Relaxed surfaces of LaIrSi (P213)

Miller indices refer to the conventional cell with roughly a = 6.4 Å. A slab's termination, or an adsorbate's site, needn't be the most stable one. Unless it was free, the lattice is the bulk crystal's, which may come from another functional.

A (100) slab with La6 beyond the crystal's formula (Ir14La20Si14), relaxed in r2SCAN:
48
Lattice="9.0691 0 0 0 9.0691 0 0 0 29.8943" pbc="T T F"
La 2.338 2.836 8.219
La 5.252 5.766 8.92
Si 0.109 0.884 9.341
La 5.87 1.753 9.341
La 1.061 6.914 9.464
Ir 2.434 0.704 9.727
Ir 3.101 4.763 10.397
Ir 7.476 9.015 10.601
Si 7.303 6.675 11.015
Si 3.246 2.478 11.115
La 9.046 3.574 11.143
La 4.433 8.195 11.318
Si 2.23 6.018 12.248
Si 6.843 1.422 12.333
La 1.007 0.106 12.518
La 5.505 4.554 12.513
Ir 8.971 6.154 12.614
Ir 4.548 1.639 12.88
Ir 8.373 2.35 13.826
Ir 3.71 6.812 13.901
La 6.825 7.83 14.215
La 2.245 3.316 14.285
Si 8.243 4.65 14.255
Si 3.687 0.044 14.403
Si 9.042 0.891 15.524
Si 4.464 5.387 15.606
La 5.702 2.286 15.668
La 1.304 6.837 15.656
Ir 6.778 5.239 15.982
Ir 2.261 0.857 16.069
Ir 7.441 0.015 17.019
Ir 2.967 4.67 17.266
La 8.961 3.576 17.363
La 4.548 8.104 17.405
Si 7.659 6.774 17.51
Si 3.06 2.356 17.696
La 0.89 0.135 18.595
Si 6.612 1.326 18.782
La 5.498 4.597 18.755
Si 2.39 6.315 18.867
Ir 0.045 6.147 19.263
Ir 4.327 1.438 19.516
Ir 8.373 2.138 20.184
La 2.15 3.504 20.445
Si 8.179 4.459 20.544
La 7.307 7.758 20.522
La 3.315 8.337 20.981
La 6.222 2.22 21.674

A (100) slab with La4 beyond the crystal's formula (Ir8La12Si8), relaxed in r2SCAN:
28
Lattice="6.4128 0 0 0 6.4128 0 0 0 29.8943" pbc="T T F"
La 0.806 4.477 7.606
La 3.893 2.312 8.229
Si 4.471 5.499 8.728
La 0.687 0.85 9.551
Ir 2.447 4.638 9.724
Ir 4.071 0.775 10.474
Si 2.624 2.667 11.144
La 5.711 3.887 11.153
Si 5.636 0.603 12.283
La 2.34 5.676 12.554
Ir 0.947 2.137 12.748
Ir 5.182 5.357 13.855
La 3.779 2.508 14.222
Si 0.436 3.778 14.348
Si 3.643 5.841 15.546
La 0.573 0.699 15.672
Ir 1.976 4.262 16.04
Ir 4.153 1.069 17.146
La 5.546 3.943 17.341
Si 2.43 2.603 17.612
La 2.504 5.733 18.741
Si 5.83 0.54 18.751
Ir 0.865 2.431 19.42
Ir 5.654 4.982 20.171
La 3.893 2.356 20.343
Si 1.264 4.12 21.167
La 0.687 0.895 21.665
La 4.012 5.143 22.289

A (100) slab with La6Si2 beyond the crystal's formula (Ir12La18Si14), relaxed in r2SCAN:
44
Lattice="9.0691 0 0 0 9.0691 0 0 0 26.6879" pbc="T T F"
La 3.3 8.496 7.462
La 6.873 7.574 8.103
La 2.122 3.33 8.164
Si 8.392 4.419 8.301
Si 4.451 5.764 8.946
Si 0.095 0.779 9.03
La 5.883 2.355 9.27
Ir 2.345 0.646 9.585
La 1.024 6.692 9.557
Ir 6.698 5.306 9.671
Ir 7.53 0.09 10.522
Ir 3.03 4.702 10.519
Si 3.198 2.383 11.019
La 4.515 8.133 11.115
La 0.058 3.532 11.207
Si 7.495 6.902 11.232
Si 6.813 1.476 12.296
Si 2.258 5.99 12.361
La 1.058 0.076 12.462
La 5.648 4.569 12.495
Ir 4.521 1.599 12.783
Ir 9.015 6.13 12.843
Ir 8.414 2.207 13.869
Ir 3.85 6.792 13.884
La 2.348 3.322 14.186
La 6.851 7.927 14.223
Si 3.713 0.035 14.337
Si 8.293 4.503 14.387
Si 4.629 5.242 15.463
La 1.271 6.85 15.479
La 5.871 2.263 15.583
Si 0.141 0.919 15.66
Ir 6.901 5.246 16.143
Ir 2.449 0.797 16.205
Ir 3.059 4.419 17.034
Ir 7.452 0.08 17.077
La 4.417 7.833 17.129
La 0.123 3.61 17.419
Si 7.571 6.896 17.639
Si 3.533 2.187 17.78
Si 2.166 6.108 18.398
La 1.059 8.899 18.521
La 5.358 4.625 18.585
La 6.256 1.017 19.221

A (100) slab with La2 beyond the crystal's formula (Ir8La10Si8), relaxed in r2SCAN:
26
Lattice="6.4128 0 0 0 6.4128 0 0 0 29.8943" pbc="T T F"
La 5.956 3.582 8.203
Si 5.959 0.638 9.193
La 2.467 5.668 9.441
Ir 1.287 2.21 9.627
Ir 5.236 5.285 10.51
La 3.85 2.425 11.009
Si 0.555 3.833 11.164
Si 3.758 5.843 12.298
La 0.675 0.753 12.519
Ir 2.023 4.376 12.868
Ir 4.254 1.127 13.831
La 5.594 3.938 14.194
Si 2.545 2.637 14.357
Si 5.752 0.57 15.538
La 2.387 5.681 15.701
Ir 1.048 2.08 16.063
Ir 5.229 5.243 17.026
La 3.881 2.453 17.375
Si 0.551 3.776 17.596
Si 3.762 5.787 18.73
La 0.644 0.782 18.885
Ir 2.03 4.334 19.384
Ir 4.493 0.996 20.267
La 5.674 3.951 20.453
Si 2.753 2.568 20.701
La 2.749 6.037 21.691

A (100) slab with Ir2La4 beyond the crystal's formula (Ir14La16Si12), relaxed in r2SCAN:
42
Lattice="6.4128 0 0 0 12.8257 0 0 0 27.5099" pbc="T T F"
La 3.027 9.02 8.472
La 2.69 2.707 8.557
Ir 4.546 6.85 8.837
Si 5.926 8.728 9.384
Si 5.673 2.76 9.607
La 0.777 5.789 9.742
La 0.597 12.001 9.833
Ir 4.102 4.471 9.87
Ir 4.655 10.569 10.198
Ir 1.032 2.077 10.891
Ir 1.223 8.537 10.974
La 3.913 0.646 11.495
Si 2.555 3.758 11.514
La 3.895 7.146 11.532
Si 2.713 10.296 11.518
Si 0.542 0.606 12.682
Si 0.629 7.043 12.717
La 5.636 3.932 12.904
La 5.736 10.34 12.964
Ir 2.082 5.251 13.239
Ir 2.139 11.782 13.216
Ir 5.288 1.162 14.271
Ir 5.346 7.457 14.294
La 2.529 8.899 14.546
La 2.43 2.481 14.606
Si 3.748 5.806 14.828
Si 3.835 12.195 14.793
Si 5.761 2.655 15.996
La 0.707 5.767 16.015
Si 5.92 8.943 15.992
La 0.689 12.092 15.978
Ir 4.43 10.701 16.536
Ir 4.239 4.336 16.619
Ir 1.449 8.669 17.312
Ir 0.895 1.942 17.64
La 3.803 7.237 17.677
La 3.984 0.624 17.768
Si 2.466 3.653 17.903
Si 2.72 10.511 18.126
Ir 1.34 12.388 18.673
La 5.897 3.706 18.952
La 6.233 10.218 19.038

A (100) slab with La4Si2 beyond the crystal's formula (Ir12La16Si14), relaxed in r2SCAN:
42
Lattice="6.4128 0 0 0 12.8257 0 0 0 26.6879" pbc="T T F"
La 2.761 2.84 8.065
La 2.791 9.008 8.13
Si 3.55 6.082 8.182
Si 5.829 2.643 9.074
Si 5.863 9.086 9.098
La 0.722 5.784 9.349
La 0.661 12.089 9.412
Ir 4.299 4.348 9.622
Ir 4.351 10.745 9.707
Ir 1.131 2.039 10.496
Ir 1.097 8.485 10.596
La 3.939 0.694 11.001
Si 2.605 3.75 11.148
La 3.915 7.126 11.113
Si 2.575 10.227 11.135
Si 0.546 0.61 12.297
Si 0.555 6.984 12.336
La 5.638 3.962 12.525
La 5.62 10.363 12.494
Ir 2.07 5.255 12.839
Ir 2.055 11.718 12.831
Ir 5.276 1.158 13.849
Ir 5.261 7.521 13.857
La 2.432 2.451 14.163
La 2.414 8.876 14.194
Si 3.753 5.803 14.391
Si 3.761 12.255 14.352
Si 5.812 2.662 15.54
Si 5.782 9.012 15.553
La 0.708 12.113 15.575
La 0.733 5.719 15.687
Ir 4.304 10.754 16.091
Ir 4.338 4.374 16.192
Ir 1.145 8.493 16.981
Ir 1.092 2.065 17.066
La 3.929 0.628 17.339
La 3.868 7.15 17.276
Si 2.622 3.77 17.614
Si 2.656 10.153 17.59
Si 0.344 0.331 18.506
La 5.967 3.573 18.623
La 5.997 10.23 18.558

A (100) slab with Ir2La2 beyond the crystal's formula (Ir10La10Si8), relaxed in r2SCAN:
28
Lattice="6.4128 0 0 0 6.4128 0 0 0 29.8943" pbc="T T F"
La 3.944 2.933 8.056
Ir 6.099 4.581 8.499
Si 4.085 5.762 9.101
La 0.76 0.697 9.332
Ir 2.162 4.405 9.49
Ir 4.36 1.14 10.571
Si 2.652 2.69 11.036
La 5.776 3.856 11.159
Si 5.863 0.61 12.314
La 2.578 5.698 12.473
Ir 1.221 2.095 12.778
Ir 5.376 5.331 13.858
La 3.947 2.497 14.241
Si 0.667 3.783 14.324
Si 3.873 5.837 15.571
La 0.741 0.71 15.653
Ir 2.17 4.288 16.037
Ir 4.428 1.111 17.116
La 5.784 3.921 17.422
Si 2.657 2.596 17.581
La 2.57 5.763 18.736
Si 5.858 0.517 18.858
Ir 1.154 2.066 19.324
Ir 5.368 5.214 20.405
La 3.966 2.509 20.563
Si 0.878 3.857 20.793
Ir 2.893 5.038 21.395
La 0.738 0.274 21.838

A (100) slab with La2Si2 beyond the crystal's formula (Ir8La10Si10), relaxed in r2SCAN:
28
Lattice="6.4128 0 0 0 6.4128 0 0 0 29.8943" pbc="T T F"
La 3.873 2.768 8.044
Si 0.347 3.695 8.201
Si 3.811 5.869 9.095
La 0.694 0.776 9.324
Ir 2.118 4.335 9.572
Ir 4.398 1.121 10.577
Si 2.686 2.652 11.112
La 5.705 3.963 11.113
Si 5.867 0.615 12.344
La 2.5 5.694 12.475
Ir 1.181 2.123 12.815
Ir 5.302 5.32 13.84
La 3.932 2.476 14.227
Si 0.602 3.808 14.335
Si 3.808 5.812 15.559
La 0.726 0.731 15.667
Ir 2.096 4.3 16.054
Ir 4.387 1.084 17.08
La 5.707 3.925 17.419
Si 2.661 2.592 17.55
Si 5.893 0.554 18.782
La 2.498 5.656 18.781
Ir 1.192 2.086 19.318
Ir 5.325 5.284 20.323
La 3.901 2.431 20.57
Si 0.604 3.751 20.8
Si 3.554 5.925 21.693
La 0.666 0.438 21.85

A (100) slab with La2 beyond the crystal's formula (Ir14La16Si14), relaxed in r2SCAN:
44
Lattice="9.0691 0 0 0 9.0691 0 0 0 27.5099" pbc="T T F"
La 0.213 3.762 8.427
La 4.816 8.376 8.454
Si 2.914 2.422 8.674
Ir 7.465 8.04 8.845
Si 6.947 1.215 9.534
Si 2.215 6.003 9.542
La 1.015 0.083 9.747
La 5.541 4.55 9.757
Ir 8.992 6.102 9.782
Ir 4.626 1.603 10.051
Ir 3.861 6.729 10.948
Ir 8.395 2.291 11.008
Si 8.253 4.599 11.426
Si 3.771 9.021 11.521
La 2.211 3.278 11.577
La 6.822 7.77 11.552
Si 4.535 5.355 12.734
Si 9.056 0.889 12.783
La 5.767 2.229 12.854
La 1.281 6.767 12.914
Ir 2.305 0.675 13.193
Ir 6.853 5.259 13.172
Ir 7.491 0.055 14.342
Ir 2.962 4.587 14.31
La 8.998 3.547 14.644
La 4.51 8.046 14.619
Si 3.081 2.264 14.753
Si 7.671 6.808 14.752
La 5.489 4.539 15.949
La 0.999 9.044 15.932
Si 6.756 1.494 16.017
Si 2.304 6.02 16.046
Ir 4.455 1.599 16.548
Ir 0 6.128 16.52
Ir 8.393 2.356 17.49
La 2.268 3.289 17.725
Ir 3.817 6.74 17.696
La 6.871 7.817 17.782
Si 7.991 4.675 17.984
Si 3.725 9.034 17.974
Ir 5.735 5.192 18.64
Si 0.149 0.651 18.859
La 6.07 2.547 19.061
La 1.496 7.017 19.076

A (100) slab with Ir2La6 beyond the crystal's formula (Ir16La20Si14), relaxed in r2SCAN:
50
Lattice="6.4128 0 0 0 12.8257 0 0 0 29.8943" pbc="T T F"
La 3.671 6.802 8.209
La 3.331 0.602 8.354
Si 0.716 6.839 9.247
La 5.723 3.762 9.445
La 5.836 10.456 9.473
Ir 2.251 5.056 9.561
Ir 1.444 12.642 9.995
Ir 5.454 0.97 10.412
Ir 5.325 7.567 10.497
Si 3.663 12.306 11.038
Si 3.888 5.805 11.123
La 2.521 9.082 11.085
La 2.542 2.563 11.229
Si 5.833 2.493 12.25
Si 5.825 9.078 12.277
La 0.761 5.723 12.468
La 0.746 12.055 12.642
Ir 4.23 10.784 12.732
Ir 4.389 4.274 12.804
Ir 1.078 8.517 13.831
Ir 1.07 2.069 13.87
La 3.956 7.159 14.196
La 3.932 0.652 14.267
Si 2.641 3.779 14.313
Si 2.657 10.17 14.371
Si 0.561 6.996 15.521
Si 0.577 0.543 15.595
La 5.722 3.881 15.614
La 5.651 10.349 15.716
Ir 2.141 5.314 16.005
Ir 2.157 11.693 16.088
Ir 5.228 7.485 17.048
Ir 5.419 1.167 17.221
La 2.475 2.466 17.275
La 2.449 8.903 17.398
Si 3.781 5.708 17.635
Si 3.816 12.292 17.645
La 0.655 5.797 18.627
Si 5.732 8.992 18.76
La 0.712 12.261 18.82
Si 5.994 2.708 18.889
Ir 4.285 10.742 19.403
Ir 4.193 4.194 19.484
Ir 1.791 3.052 19.925
Ir 0.927 8.218 20.344
La 3.831 0.864 20.425
La 3.885 6.96 20.447
Si 2.476 9.997 20.641
La 6.35 3.929 21.539
La 5.924 9.984 21.68

A (100) slab with Ir2La8 beyond the crystal's formula (Ir14La20Si12), relaxed in r2SCAN:
46
Lattice="9.0691 0 0 0 9.0691 0 0 0 29.8943" pbc="T T F"
La 0.086 4.148 8.315
La 6.092 1.322 8.975
La 5.282 5.173 9.4
La 1.257 8.817 9.489
Ir 0.91 5.915 10.09
Ir 8.295 2.173 10.391
Ir 3.552 6.754 10.616
Si 4.068 9.06 11.012
Si 8.231 4.497 11.108
La 2.293 3.248 11.219
La 6.958 7.663 11.257
Si 0.048 0.816 12.212
Si 4.45 5.407 12.348
La 5.864 2.306 12.489
Ir 2.406 0.705 12.577
La 1.231 6.782 12.695
Ir 6.775 5.286 12.784
Ir 7.627 0.021 13.861
Ir 2.993 4.51 13.933
Si 3.111 2.191 14.243
La 4.526 8.118 14.23
La 9.052 3.55 14.306
Si 7.578 6.788 14.436
Si 6.88 1.433 15.585
Si 2.288 6.015 15.593
La 0.933 0.002 15.664
La 5.549 4.55 15.661
Ir 4.566 1.529 15.953
Ir 9.045 5.999 16.105
La 2.304 3.269 17.244
Ir 3.787 6.856 17.2
Ir 8.356 2.129 17.284
La 6.751 7.773 17.428
Si 3.665 0.114 17.576
Si 8.258 4.475 17.724
La 5.832 2.241 18.696
La 1.4 6.649 18.693
Si 4.584 5.366 18.831
Si 0.013 0.496 18.878
Ir 2.318 0.999 19.317
Ir 6.908 5.311 19.543
Ir 3.157 3.639 19.854
La 0.247 3.277 20.439
La 3.902 8.341 20.524
La 7.748 7.546 20.934
La 4.936 4.446 21.618

A (100) slab with Ir4La6 beyond the crystal's formula (Ir14La16Si10), relaxed in r2SCAN:
40
Lattice="6.4128 0 0 0 12.8257 0 0 0 27.5099" pbc="T T F"
La 3.878 2.707 8.583
La 3.517 9.581 8.725
Ir 6.104 4.414 9.027
Si 4.034 5.614 9.551
La 0.583 6.948 9.688
La 0.68 0.673 9.906
Ir 2.166 4.208 9.999
Ir 2.917 11.384 10.466
Ir 4.211 7.579 10.848
Ir 4.293 0.759 10.935
Si 2.71 2.452 11.482
Si 2.644 9.221 11.55
La 5.69 3.801 11.634
La 5.836 10.304 11.606
Si 5.75 7.074 12.629
Si 5.831 0.515 12.724
La 2.507 5.72 12.672
La 2.448 12.089 13.129
Ir 1.134 2.115 13.186
Ir 1.048 8.675 13.181
Ir 5.286 5.367 14.23
La 3.952 2.502 14.504
Ir 5.306 11.833 14.48
La 3.945 8.84 14.71
Si 0.613 3.809 14.758
Si 0.601 10.23 14.938
La 0.781 7.047 15.785
Si 3.656 5.681 15.884
La 0.528 0.735 15.987
Si 3.763 12.458 16.123
Ir 2.115 3.974 16.577
Ir 2.163 10.801 16.69
Ir 3.487 1.806 17.161
Ir 4.23 7.398 17.412
La 5.724 4.072 17.594
La 5.784 10.118 17.81
Si 2.369 8.804 17.911
Ir 0.302 7.544 18.401
La 2.548 5.909 18.871
La 2.821 12.798 18.874

A (100) slab with La2Si2 beyond the crystal's formula (Ir14La16Si16), relaxed in r2SCAN:
46
Lattice="9.0691 0 0 0 9.0691 0 0 0 27.5099" pbc="T T F"
Ir 7.469 9.031 8.113
La 4.85 8.507 8.294
La 9.044 3.569 8.429
Si 7.737 6.766 8.505
Si 2.895 2.963 8.695
Si 2.47 5.365 9.461
Si 6.729 1.56 9.59
La 5.644 4.629 9.725
La 0.847 9.032 9.68
Ir 4.412 1.652 9.978
Ir 0.249 5.914 9.993
Ir 3.855 6.647 10.854
Ir 8.308 2.258 11.118
Si 3.678 8.961 11.382
La 6.752 7.783 11.494
Si 8.313 4.538 11.609
La 2.194 3.142 11.7
Si 4.489 5.357 12.715
Si 9.036 0.768 12.761
La 5.723 2.209 12.826
La 1.245 6.728 12.862
Ir 2.309 0.601 13.175
Ir 6.775 5.275 13.191
Ir 7.376 0.101 14.319
Ir 3.036 4.476 14.329
La 4.444 8.031 14.611
La 9.016 3.461 14.714
Si 7.518 6.856 14.735
Si 3.12 2.158 14.787
La 0.862 8.97 15.815
Si 2.26 6.001 15.91
La 5.505 4.513 15.989
Si 6.668 1.449 16.118
Ir 9.035 6.054 16.324
Ir 4.363 1.566 16.69
Ir 8.433 2.174 17.522
Ir 3.601 7.026 17.534
La 2.374 3.359 17.79
La 6.697 7.688 17.843
Si 8.352 4.494 17.886
Si 3.066 0.178 18.059
Si 0.656 0.628 18.799
Si 4.522 5.467 19.001
La 1.237 6.764 19.081
La 6.239 2.639 19.218
Ir 6.803 5.275 19.39
